Relaxed structures: Fm-3m TiN(100) on Pm-3m ScF3(100)

4 cells of TiN(100) on 2 of ScF3(100), with [01-1] along [011]; the film is strained by −4.8% and −4.8% in the plane and +1.8% along its normal. The learned potential PET-MAD placed the film on the substrate, for up to three pairs of terminations. DFT then relaxed up to 6 Å on each side of the interface, with the rest of the substrate held and the rest of the film rigid, and the same atoms of each slab alone.

The interface (30 F, 24 N, 10 Sc and 24 Ti atoms), relaxed in r2SCAN+rVV10:
88
Lattice="4.0316 4.0316 0 -4.0316 4.0316 0 0 0 48" pbc="T T F"
F 0.011 0.033 7.361
Sc 4.031 4.031 9.191
F 0.006 2.064 9.293
F -1.969 4.018 9.294
F 1.966 4.043 9.274
F -0.019 5.997 9.267
Sc -0.001 4.03 9.492
F 0.004 4.041 11.415
F 4.026 4.034 11.386
Sc 0 0 13.407
F 0 2.016 13.407
F -2.016 4.032 13.407
Sc 0 4.032 13.407
F 2.016 4.032 13.407
F 0 6.047 13.407
F 0 0 15.423
F 0 4.032 15.423
Sc 0 0 17.439
F 0 2.016 17.439
F -2.016 4.032 17.439
Sc 0 4.032 17.439
F 2.016 4.032 17.439
F 0 6.047 17.439
F 0 0 19.454
F 0 4.032 19.454
Sc 0 0 21.47
F 0 2.016 21.47
F -2.016 4.032 21.47
Sc 0 4.032 21.47
F 2.016 4.032 21.47
F 0 6.047 21.47
F 0.001 0.002 23.489
F 0 4.032 23.494
Sc 0.002 0.003 25.491
F 0.004 2.002 25.543
F -2.031 4.033 25.542
Sc 0.002 4.035 25.542
F 2.035 4.037 25.54
F -0.001 6.068 25.541
F 0.003 4.038 27.477
N 0.004 2.02 29.503
N -2.018 4.042 29.503
N 2.026 4.042 29.502
N 0.004 6.064 29.502
Ti 0.004 0.011 29.593
Ti -2.012 2.026 29.649
Ti 2.02 2.026 29.649
Ti 0.004 4.042 29.559
N 0.004 0.011 31.648
N -2.012 2.026 31.675
Ti 0.004 2.028 31.713
N 2.02 2.026 31.675
Ti -2.01 4.042 31.713
N 0.004 4.042 31.675
Ti 2.018 4.042 31.713
Ti 0.004 6.056 31.713
Ti 0.004 0.011 33.83
Ti -2.012 2.026 33.804
Ti 2.02 2.026 33.804
Ti 0.004 4.042 33.81
N 0.004 2.027 33.872
N -2.011 4.042 33.872
N 2.02 4.042 33.872
N 0.004 6.058 33.872
N 0.005 0.01 35.999
N -2.011 2.026 35.999
Ti 0.004 2.027 36.026
N 2.02 2.026 35.999
Ti -2.012 4.042 36.026
N 0.005 4.042 35.999
Ti 2.02 4.042 36.026
Ti 0.004 6.058 36.026
Ti 0.001 0.008 38.143
Ti -2.015 2.024 38.143
Ti 2.017 2.024 38.143
Ti 0.001 4.04 38.143
N 0.002 2.024 38.16
N -2.013 4.04 38.16
N 2.018 4.04 38.16
N 0.002 6.056 38.16
Ti 0.003 2.025 40.186
Ti -2.013 4.04 40.186
Ti 2.019 4.04 40.186
Ti 0.003 6.056 40.186
N 0.003 0.011 40.425
N -2.012 2.026 40.425
N 2.019 2.026 40.425
N 0.003 4.042 40.425

The slab of Pm-3m ScF3(100) alone (30 F and 10 Sc atoms), relaxed in r2SCAN+rVV10:
40
Lattice="4.0316 4.0316 0 -4.0316 4.0316 0 0 0 33.6" pbc="T T F"
F 0.011 0.033 6.734
F 1.966 4.043 8.646
Sc 4.031 4.031 8.563
F -0.019 5.997 8.639
F 0.006 2.064 8.665
F -1.969 4.018 8.666
Sc -0.001 4.03 8.864
F 0.004 4.041 10.787
F 4.026 4.034 10.758
Sc 0 0 12.779
F 0 2.016 12.779
F -2.016 4.032 12.779
Sc 0 4.032 12.779
F 2.016 4.032 12.779
F 0 6.047 12.779
F 0 0 14.795
F 0 4.032 14.795
Sc 0 0 16.811
F 0 2.016 16.811
F -2.016 4.032 16.811
Sc 0 4.032 16.811
F 2.016 4.032 16.811
F 0 6.047 16.811
F 0 0 18.826
F 0 4.032 18.826
Sc 0 0 20.842
F 0 2.016 20.842
F -2.016 4.032 20.842
Sc 0 4.032 20.842
F 2.016 4.032 20.842
F 0 6.047 20.842
F -0.031 0.042 22.84
F 0.016 4.01 22.865
Sc 0.007 8.053 24.764
F -2.053 3.99 24.896
F -0.002 6.081 24.884
F 0.036 1.956 24.998
Sc 0.007 4.022 25.019
F 2.071 4.024 24.985
F -0.056 4.105 26.85

The strained slab of Fm-3m TiN(100) alone (24 N and 24 Ti atoms), relaxed in r2SCAN+rVV10:
48
Lattice="4.0316 4.0316 0 -4.0316 4.0316 0 0 0 24" pbc="T T F"
N 0.005 2.026 6.523
N -2.01 4.042 6.523
N 2.021 4.042 6.523
N 0.005 6.058 6.523
Ti 0.005 0.01 6.733
Ti -2.01 2.026 6.733
Ti 2.021 2.026 6.733
Ti 0.005 4.042 6.733
N 0.005 0.011 8.749
N -2.01 2.026 8.749
N 2.021 2.026 8.749
N 0.005 4.042 8.749
Ti 0.006 2.026 8.783
Ti -2.01 4.042 8.783
Ti 2.021 4.042 8.783
Ti 0.005 6.058 8.783
Ti 0.006 0.01 10.876
Ti -2.01 2.026 10.876
N 0.006 2.026 10.935
Ti 2.021 2.026 10.876
N -2.01 4.042 10.935
Ti 0.006 4.042 10.876
N 2.021 4.042 10.935
N 0.006 6.058 10.935
N 0.006 0.01 13.063
N -2.01 2.026 13.063
Ti 0.005 2.026 13.091
N 2.022 2.026 13.063
Ti -2.011 4.042 13.091
N 0.006 4.042 13.063
Ti 2.021 4.042 13.091
Ti 0.005 6.058 13.091
Ti 0.002 0.008 15.207
Ti -2.013 2.024 15.207
N 0.004 2.024 15.224
Ti 2.018 2.024 15.207
N -2.012 4.04 15.224
Ti 0.002 4.04 15.207
N 2.02 4.04 15.224
N 0.004 6.056 15.224
Ti 0.004 2.025 17.25
Ti -2.011 4.04 17.25
Ti 2.02 4.04 17.25
Ti 0.004 6.056 17.25
N 0.005 0.01 17.49
N -2.011 2.026 17.49
N 2.021 2.026 17.49
N 0.005 4.042 17.49
